Relaxed structures from a DFT study of these cases:
- Al on Ga's site with added H near the interface of amorphous HfO2 on amorphous InGa3Zn2O8
- Al on Ga's site near the interface of amorphous HfO2 on amorphous InGa3Zn2O8

They can include metastable forms and reference structures, such as a clean host or a free molecule. Learned potentials proposed many of the starting structures, and made any amorphous part.

A periodic cell (AlGa29HHf40In10O160Zn20, charge -1), relaxed in HSE06:
261
Lattice="11 0 0 0 11 0 0 0 25.96" pbc="T T T"
O 6.289 8.402 0.014
Ga 0.874 4.859 0.166
O 0.645 1.348 0.386
Ga 1.811 9.364 0.565
O 4.292 0 0.657
O 4.513 5.765 0.736
O 0.526 8.071 0.824
O 10.284 5.854 0.93
O 3.451 8.476 0.908
Zn 4.766 1.902 0.996
In 9.75 2.454 1.105
O 7.718 9.974 1.308
Zn 7.299 0.868 1.702
O 1.833 5.517 1.655
O 7.186 5.874 1.71
Zn 7.082 7.983 1.791
In 9.783 9.821 1.841
O 1.034 10.377 1.945
Ga 1.401 1.303 2.143
O 6.224 2.635 2.141
Zn 5.71 4.593 2.086
Ga 4.502 9.795 2.094
O 3.152 2.039 2.188
Ga 0.514 6.775 2.256
O 0.583 3.034 2.396
O 9.027 7.792 2.359
O 9.351 0.875 2.475
O 8.893 3.744 2.543
Ga 8.893 5.631 2.549
In 3.468 6.782 2.457
Zn 2.62 3.859 2.692
O 5.219 8.1 2.862
O 5.774 0.072 2.975
O 1.718 7.865 3.13
O 4.227 4.93 3.364
O 10.597 5.797 3.538
O 3.337 10.188 3.466
Zn 7.556 2.89 3.634
Zn 4.04 1.028 3.725
Ga 1.505 9.671 3.727
Ga 0.159 4.074 3.894
O 10.284 9.662 3.975
O 1.173 0.772 4.079
O 8.191 6.064 4.311
In 10.095 0.803 4.521
O 1.895 4.293 4.545
In 9.046 7.978 4.508
Ga 6.752 10.684 4.462
Ga 5.447 7.91 4.714
O 7.097 8.917 4.666
O 8.034 0.992 4.936
O 3.46 6.916 4.875
O 10.221 2.981 5.032
O 6.588 3.593 5.09
Ga 3.455 5.073 5.153
O 3.677 1.982 5.295
Ga 7.21 5.211 5.57
O 1.588 9.308 5.566
O 5.906 6.476 5.716
O 5.868 0.286 5.946
In 1.892 1.278 6.041
Ga 2.75 8.051 6.115
Zn 5.061 2.926 6.204
O 4.562 8.721 6.304
O 9.718 7.931 6.46
O 10.831 0.359 6.58
Zn 0.026 9.335 6.727
Ga 7.48 1.125 6.771
Ga 10.409 3.428 6.805
O 4.088 4.579 6.815
Ga 4.73 10.41 7.068
O 10.51 5.187 7.247
O 1.046 2.723 7.276
O 7.933 5.19 7.283
O 3.013 0.001 7.367
Zn 5.612 7.237 7.424
O 6.337 2.331 7.582
O 9.096 2.342 7.613
Ga 9.086 6.641 7.622
O 2.008 7.494 7.693
O 8.344 10.787 7.769
Zn 0.878 5.95 8.24
O 7.379 7.663 8.199
Ga 9.955 0.645 8.263
O 5.813 10.414 8.52
In 7.666 3.624 8.73
O 0.4 9.829 8.683
Ga 4.187 4.72 8.772
Ga 7.426 9.434 8.813
O 4.494 6.701 8.903
Ga 2.205 10.402 8.927
Zn 1.704 2.712 9.008
O 3.725 2.94 9.077
Zn 5.566 1.455 9.163
O 10.168 6.921 9.21
O 5.989 4.689 9.517
Ga 2.777 7.45 9.454
O 2.292 5.551 9.556
O 3.445 9.208 9.588
O 1.906 0.884 9.909
Ga 10.665 8.722 10.036
O 10.009 0.987 10.095
O 7.202 2.047 10.142
O 8.88 9.386 10.07
In 6.31 6.672 10.181
O 8.804 4.187 10.474
O 6.382 8.851 10.453
O 4.726 0.687 10.645
Ga 9.527 5.876 10.686
O 1.299 7.906 10.664
Ga 4.827 9.88 10.742
O 1.161 3.236 10.769
Ga 8.388 0.914 10.989
In 3.356 2.15 11.087
O 8.143 6.915 11.144
Zn 0.8 0.232 11.364
Ga 1.841 4.94 11.374
O 3.563 4.203 11.543
Zn 7.343 3.446 11.71
O 10.946 5.34 11.678
Ga 7.928 8.854 11.653
O 5.211 6.659 11.934
O 10.823 9.463 11.89
H 2.098 10.22 12.009
In 10.426 3.056 12.061
O 7.633 10.726 12.176
O 8.523 2.044 12.507
Ga 4.815 5.024 12.529
Al 1.061 8.082 12.509
O 4.623 9.476 12.49
O 2.027 6.423 12.761
O 0.242 1.256 12.947
O 3.244 1.415 12.985
O 6.096 3.839 13.061
Zn 5.717 8.088 13.223
O 1.286 3.794 13.336
Zn 3.187 10.378 13.319
O 10.622 7.421 13.422
O 7.627 8.291 13.355
Zn 10.316 10.442 13.466
O 9.65 4.197 13.746
Hf 0.188 5.526 13.836
Hf 7.398 0.821 14.058
Hf 1.851 2.113 14.143
O 2.021 8.584 14.055
O 4.208 5.235 14.291
Zn 8.999 7.604 14.504
Hf 3.113 6.917 14.637
O 8.832 10.708 14.727
O 5.732 1.856 14.919
O 4.907 7.838 14.968
Hf 5.31 3.798 15.176
O 0.236 10.469 15.166
O 6.161 10.456 15.227
O 8.54 2.136 15.308
O 1.604 5.699 15.306
O 3.012 10.857 15.29
O 3.187 2.91 15.539
O 7.04 4.901 15.615
O 10.002 5.912 15.588
Hf 8.899 4.142 15.687
O 0.707 1.897 15.835
Hf 9.964 0.83 16.089
O 8.019 7.864 16.149
Hf 1.582 9.421 16.089
Hf 4.708 0.538 16.217
Hf 6.175 8.704 16.353
O 2.667 7.629 16.575
O 10.953 8.066 16.793
O 10.956 4.016 16.962
Hf 0.599 6.141 17.008
Hf 1.877 2.964 17.19
O 5.302 3.962 17.184
O 4.707 9.733 17.398
O 5.479 7.173 17.612
O 9.905 10.386 17.551
O 6.002 1.126 17.699
O 8.433 4.281 17.673
Hf 6.779 5.53 17.829
Hf 9.08 8.471 17.794
O 3.498 1.755 17.866
O 9.575 1.837 17.872
O 2.134 10.078 17.864
O 2.128 4.836 17.99
O 7.316 9.558 18.022
Hf 3.649 8.066 18.377
O 1.059 1.745 18.659
O 8.192 6.789 18.702
Hf 5.262 2.751 18.84
Hf 10.067 3.638 18.831
O 10.745 5.746 18.875
O 1.682 7.55 19.056
Hf 10.175 0.457 19.236
Hf 2.696 0.442 19.315
Hf 6.56 10.992 19.334
O 6.125 4.667 19.503
O 3.831 6.382 19.619
O 10.089 8.374 19.592
O 6.965 2.069 19.836
Hf 1.782 5.636 19.888
O 4.671 0.917 20.009
O 3.51 9.414 19.993
O 8.866 4.483 20.229
O 0.829 10.702 20.171
O 8.465 10.805 20.154
O 0.741 3.913 20.302
O 4.167 3.412 20.439
Hf 9.431 6.451 20.422
O 9.9 2.08 20.462
Hf 0.874 8.718 20.545
O 6.225 9.788 20.998
O 2.376 1.562 21.142
Hf 4.724 5.308 21.161
Hf 7.599 3.3 21.29
O 0.382 6.745 21.293
O 8.082 7.675 21.349
Hf 0.592 2.326 21.504
O 2.662 5.59 21.727
Hf 4.42 9.048 21.836
Hf 8.167 9.615 21.841
Hf 4.207 1.995 22.01
O 6.608 4.911 22.015
O 5.304 7.18 21.983
O 10.307 9.453 21.974
O 2.318 8.425 22.068
O 6.218 2.154 22.514
O 9.095 5.662 22.454
O 4.237 10.953 22.528
O 8.679 2.817 22.941
O 4.221 3.965 22.902
Hf 7.235 6.673 22.945
O 0.471 3.472 23.128
Hf 1.66 6.768 23.054
O 0.443 0.942 23.235
O 7.216 8.71 23.5
O 8.711 10.748 23.515
Hf 10.711 10.16 23.775
Hf 9.658 4.369 23.863
O 3.171 1.7 24.028
O 0.386 8.212 23.977
O 4.276 8.916 24.01
Hf 7.099 2.218 24.406
O 3.118 6.363 24.398
O 0.323 5.791 24.486
O 5.798 5.977 24.476
Hf 3.936 10.851 24.555
O 6.09 0.312 24.691
Hf 1.274 2.184 24.664
O 8.498 6.598 24.716
Hf 4.147 4.495 24.774
O 8.029 3.948 25.049
O 1.922 10.297 24.964
Hf 7.516 9.958 25.146
O 5.419 3.017 25.404
Hf 10.218 7.357 25.381
Hf 4.639 7.466 25.365
O 10.678 3.503 25.532
O 2.336 3.832 25.459
O 9.629 9.411 25.515
Zn 7.233 5.512 25.807
O 8.217 1.318 25.892

A periodic cell (AlGa29HHf40In10O160Zn20, net moment 1 μB), relaxed in HSE06:
261
Lattice="11 0 0 0 11 0 0 0 25.96" pbc="T T T"
Ga 0.839 4.843 0.178
O 0.617 1.33 0.374
Ga 1.793 9.339 0.548
O 4.277 10.981 0.642
O 4.496 5.735 0.699
O 0.554 8.003 0.777
O 10.246 5.827 0.937
O 3.441 8.453 0.888
Zn 4.743 1.885 0.987
In 9.721 2.427 1.092
O 7.676 9.961 1.3
Zn 7.264 0.849 1.704
O 1.81 5.487 1.661
O 7.167 5.851 1.7
Zn 7.065 7.958 1.78
In 9.749 9.816 1.839
O 0.994 10.341 1.921
Ga 1.375 1.273 2.132
O 6.201 2.605 2.129
Zn 5.704 4.566 2.1
Ga 4.48 9.766 2.08
O 3.126 2.011 2.171
Ga 0.49 6.755 2.253
O 9.025 7.787 2.322
O 0.563 3.008 2.385
In 3.443 6.756 2.434
O 9.316 0.855 2.467
O 8.867 3.708 2.531
Ga 8.881 5.588 2.525
Zn 2.605 3.828 2.69
O 5.197 8.065 2.838
O 5.742 0.037 2.985
O 1.694 7.838 3.128
O 4.21 4.91 3.353
O 3.301 10.154 3.44
O 10.579 5.769 3.535
Zn 7.545 2.834 3.626
Zn 4.016 0.99 3.695
Ga 1.474 9.64 3.721
Ga 0.153 4.049 3.886
O 10.279 9.631 3.977
O 1.149 0.732 4.063
O 8.175 6.042 4.281
In 10.067 0.776 4.508
In 9.032 7.948 4.484
Ga 6.724 10.636 4.465
O 1.888 4.254 4.553
Ga 5.42 7.866 4.686
O 7.074 8.867 4.655
O 8.001 0.956 4.935
O 3.444 6.89 4.878
O 10.222 2.946 5.026
O 6.585 3.558 5.08
Ga 3.447 5.047 5.151
O 3.679 1.91 5.287
Ga 7.205 5.182 5.538
O 1.594 9.296 5.582
O 5.876 6.42 5.686
O 5.878 0.198 6
In 1.891 1.206 6.019
Ga 2.741 8.019 6.126
Zn 5.055 2.884 6.158
O 4.556 8.687 6.323
O 9.709 7.89 6.449
O 10.785 0.308 6.575
Zn 10.997 9.307 6.693
Ga 7.438 1.091 6.764
Ga 10.439 3.372 6.793
O 4.056 4.504 6.827
Ga 4.728 10.361 7.121
O 1.052 2.633 7.301
O 10.533 5.13 7.256
O 7.919 5.182 7.27
Zn 5.635 7.239 7.369
O 3.018 10.981 7.41
O 6.301 2.304 7.577
O 9.08 2.311 7.583
Ga 9.146 6.57 7.591
O 2.032 7.428 7.72
O 8.283 10.755 7.818
Ga 9.897 0.636 8.219
Zn 0.94 5.862 8.225
O 7.375 7.636 8.236
In 7.674 3.591 8.664
O 0.406 9.772 8.686
O 5.738 10.364 8.654
Ga 4.203 4.652 8.751
O 4.537 6.635 8.842
Ga 7.452 9.402 8.861
Ga 2.192 10.312 8.915
Zn 1.767 2.612 9.008
Zn 5.442 1.525 9.199
O 3.77 2.855 9.171
O 10.196 6.859 9.209
Ga 2.839 7.36 9.457
O 6.005 4.622 9.604
O 2.363 5.444 9.577
O 3.434 9.147 9.636
O 1.942 0.753 9.99
Ga 10.75 8.63 10.017
O 9.868 0.971 10.066
O 7.142 2.056 10.101
In 6.359 6.646 10.078
O 8.975 9.268 10.153
O 8.87 4.127 10.45
O 6.44 8.806 10.496
Ga 4.888 9.878 10.628
Ga 9.548 5.842 10.668
O 1.339 7.79 10.672
O 4.824 0.684 10.833
O 1.129 3.124 10.756
Ga 8.256 0.929 11.021
Zn 0.457 0.402 11.137
In 3.296 1.999 11.2
O 8.111 6.795 11.189
Ga 1.826 4.798 11.358
Zn 7.188 3.511 11.526
O 4.849 6.702 11.645
O 3.517 4.037 11.699
O 10.982 5.309 11.68
Ga 7.974 8.739 11.666
O 0.175 9.565 11.918
In 10.264 3.14 11.999
H 4.664 7.609 12.02
O 7.642 10.674 12.218
O 4.529 9.222 12.371
O 8.308 2.116 12.509
Ga 4.662 5.117 12.536
Al 1.112 8.01 12.5
O 10.974 1.303 12.815
O 2.099 6.388 12.822
O 2.814 0.942 12.927
O 6.198 4.231 12.935
O 1.308 3.731 13.338
O 10.645 7.405 13.37
O 7.693 8.268 13.382
Zn 3.336 10.184 13.533
Zn 10.41 10.39 13.48
Zn 5.956 8.98 13.664
O 9.736 4.196 13.8
Hf 0.288 5.521 13.853
O 2.073 8.637 13.995
Hf 7.47 0.878 14.067
Hf 1.543 1.946 14.083
O 4.311 5.315 14.368
Zn 8.976 7.458 14.558
O 5.766 2.045 14.702
Hf 3.187 6.992 14.705
O 8.954 10.726 14.721
Hf 5.749 4.054 15.025
O 4.923 8.006 15.008
O 6.142 10.523 15.115
O 0.557 10.826 15.065
O 8.503 2.163 15.345
O 1.683 5.716 15.361
O 3.038 2.45 15.473
O 3.329 10.573 15.482
O 7.338 5.065 15.58
O 10.091 5.974 15.59
O 0.415 2.217 15.755
Hf 9.158 4.111 15.789
Hf 9.963 0.865 16.114
Hf 4.559 1.029 16.065
O 7.956 7.906 16.172
Hf 1.584 9.485 16.157
Hf 6.159 8.826 16.544
O 2.703 7.708 16.6
O 0.001 8.13 16.698
O 5.411 3.927 17
O 10.96 4.142 17.038
Hf 1.829 3.017 17.136
Hf 0.69 6.222 17.072
O 10.109 10.393 17.502
O 5.898 1.149 17.573
O 5.481 7.148 17.558
O 8.453 4.269 17.696
Hf 9.148 8.502 17.747
Hf 6.867 5.593 17.812
O 9.524 1.835 17.889
O 3.487 1.888 17.857
O 7.495 9.706 17.926
O 2.161 10.145 17.87
O 2.171 4.849 18.003
O 4.949 9.653 18.008
O 1.052 1.825 18.546
Hf 3.659 8.057 18.466
O 8.236 6.844 18.671
Hf 5.263 2.82 18.784
Hf 10.065 3.646 18.893
O 10.748 5.769 18.897
O 1.642 7.521 18.98
Hf 6.383 10.933 19.241
Hf 10.04 0.417 19.264
Hf 2.644 0.529 19.311
O 6.076 4.729 19.406
O 10.127 8.44 19.547
O 3.816 6.433 19.673
O 6.896 2.069 19.768
Hf 1.756 5.627 19.924
O 4.599 0.931 19.969
O 3.216 9.408 20.095
O 0.763 10.79 20.145
O 8.342 10.808 20.135
O 8.84 4.512 20.237
O 0.71 3.909 20.32
O 4.188 3.431 20.42
Hf 9.45 6.493 20.436
O 9.859 2.082 20.455
Hf 0.954 8.779 20.529
O 6.128 9.757 20.953
O 2.337 1.623 21.125
Hf 4.714 5.309 21.192
Hf 7.581 3.259 21.264
O 0.4 6.793 21.258
O 8.05 7.686 21.306
Hf 0.535 2.304 21.546
O 2.636 5.586 21.742
Hf 8.101 9.621 21.816
Hf 4.348 9.045 21.87
O 10.275 9.489 21.924
Hf 4.185 2.009 22.002
O 6.616 4.901 21.963
O 5.278 7.179 21.995
O 2.264 8.432 22.155
O 9.118 5.704 22.434
O 6.204 2.14 22.478
O 4.19 10.964 22.51
O 8.662 2.833 22.918
O 4.22 3.969 22.891
Hf 7.227 6.67 22.929
O 0.439 3.481 23.132
Hf 1.609 6.755 23.08
O 0.413 0.936 23.229
O 7.214 8.689 23.488
O 8.671 10.743 23.493
Hf 10.661 10.145 23.749
Hf 9.614 4.396 23.878
O 0.29 8.188 23.946
O 3.139 1.708 24.011
O 4.272 8.925 24.001
Hf 7.076 2.196 24.393
O 5.783 5.961 24.444
O 3.095 6.363 24.387
O 0.292 5.784 24.505
Hf 3.9 10.859 24.551
O 6.055 0.299 24.658
Hf 1.242 2.187 24.667
O 8.485 6.512 24.697
Hf 4.122 4.484 24.785
O 1.901 10.274 24.945
O 7.996 3.914 25.05
Hf 7.485 9.958 25.146
Hf 4.628 7.454 25.347
O 5.392 2.993 25.381
Hf 10.171 7.352 25.395
O 10.643 3.49 25.523
O 2.306 3.826 25.453
O 9.593 9.398 25.508
Zn 7.183 5.478 25.8
O 8.184 1.277 25.866
O 6.288 8.372 25.948
